Relaxed surfaces of BaRuO3 (P63/mmc)

Miller indices refer to the conventional cell with roughly a = 5.8 Å, c = 9.6 Å. A slab's termination, or an adsorbate's site, needn't be the most stable one. Unless it was free, the lattice is the bulk crystal's, which may come from another functional.

A (10-10) slab with C added as an adsorbate (8 Ba, 1 C, 24 O and 8 Ru atoms, net moment 0.9 μB), relaxed in RPBE with the first 24 atoms held:
41
Lattice="5.85 0 0 0 9.6678 0 0 0 25.9325" pbc="T T F"
O 2.925 4.67 6.958
Ba 0 5.126 6.973
O 1.578 7.163 7.632
O 4.272 7.163 7.632
O 0 2.571 8.409
Ru 2.925 5.931 8.408
Ru 2.925 8.462 8.425
Ba 2.925 2.473 8.471
O 1.518 0.066 8.951
O 4.332 0.066 8.951
O 1.445 4.886 9.374
O 4.405 4.886 9.374
Ru 0 1.073 9.83
O 2.925 7.348 10.004
Ru 0 3.669 10.109
Ba 0 7.272 10.059
O 1.346 2.302 10.74
O 4.504 2.302 10.74
O 0 9.51 11.509
Ba 2.925 0.093 11.658
Ba 2.925 4.928 11.775
O 0 4.677 11.923
O 1.345 7.136 12.693
O 4.505 7.136 12.693
O 2.927 2.174 13.385
Ba 0.001 2.461 13.414
Ru 0 8.467 13.362
Ru 0 5.893 13.579
O 1.422 9.641 14.124
O 4.427 9.637 14.13
O 1.501 4.77 14.26
O 4.351 4.771 14.261
Ru 2.926 1.06 14.967
O 0.001 7.33 15.015
Ba 2.925 7.292 15.056
Ru 2.926 3.901 15.426
O 1.647 2.306 15.79
O 4.203 2.304 15.792
O 2.915 9.502 16.49
Ba 0.007 0.372 16.569
C 2.924 4.777 16.843

A (10-10) slab with C added as an adsorbate (8 Ba, 1 C, 24 O and 8 Ru atoms, net moment 0.9 μB), relaxed in RPBE with the first 24 atoms held:
41
Lattice="5.85 0 0 0 9.6678 0 0 0 25.9325" pbc="T T F"
O 2.925 4.67 6.958
Ba 0 5.126 6.973
O 1.578 7.163 7.632
O 4.272 7.163 7.632
O 0 2.571 8.409
Ru 2.925 5.931 8.408
Ru 2.925 8.462 8.425
Ba 2.925 2.473 8.471
O 1.518 0.066 8.951
O 4.332 0.066 8.951
O 1.445 4.886 9.374
O 4.405 4.886 9.374
Ru 0 1.073 9.83
O 2.925 7.348 10.004
Ru 0 3.669 10.109
Ba 0 7.272 10.059
O 1.346 2.302 10.74
O 4.504 2.302 10.74
O 0 9.51 11.509
Ba 2.925 0.093 11.658
Ba 2.925 4.928 11.775
O 0 4.677 11.923
O 1.345 7.136 12.693
O 4.505 7.136 12.693
Ba 0.023 2.349 13.254
Ru 0.039 8.519 13.339
O 2.972 2.475 13.462
Ru 5.829 5.896 13.623
O 1.563 9.633 13.958
O 4.559 0.13 14.201
O 4.391 4.842 14.455
O 1.532 5.077 14.667
Ru 2.819 3.694 14.95
O 0.002 7.421 15.021
Ba 2.981 7.371 14.977
Ru 3.027 1.198 15.119
O 1.414 2.328 15.566
C 3.88 2.472 16.311
Ba 0.205 0.176 16.531
O 2.851 9.52 16.531
O 4.464 2.622 17.357

A (10-10) slab (8 Ba, 24 O and 8 Ru atoms, net moment 0.1 μB), relaxed in RPBE with the first 24 atoms held:
40
Lattice="5.85 0 0 0 9.6678 0 0 0 25.9325" pbc="T T F"
O 2.925 4.67 6.958
Ba 0 5.126 6.973
O 1.578 7.163 7.632
O 4.272 7.163 7.632
O 0 2.571 8.409
Ru 2.925 5.931 8.408
Ru 2.925 8.462 8.425
Ba 2.925 2.473 8.471
O 1.518 0.066 8.951
O 4.332 0.066 8.951
O 1.445 4.886 9.374
O 4.405 4.886 9.374
Ru 0 1.073 9.83
O 2.925 7.348 10.004
Ru 0 3.669 10.109
Ba 0 7.272 10.059
O 1.346 2.302 10.74
O 4.504 2.302 10.74
O 0 9.51 11.509
Ba 2.925 0.093 11.658
Ba 2.925 4.928 11.775
O 0 4.677 11.923
O 1.345 7.136 12.693
O 4.505 7.136 12.693
Ru 0 8.507 13.322
Ba 0 2.44 13.371
O 2.925 2.518 13.431
Ru 0 5.905 13.605
O 1.446 0.056 14.055
O 4.405 0.056 14.055
O 1.517 4.904 14.487
O 4.333 4.904 14.487
Ru 2.925 1.102 15.023
Ru 2.925 3.635 15.008
Ba 2.925 7.312 14.959
O 0 7.41 15.021
O 1.578 2.332 15.796
O 4.274 2.332 15.796
Ba 0 0.293 16.46
O 2.926 9.508 16.474
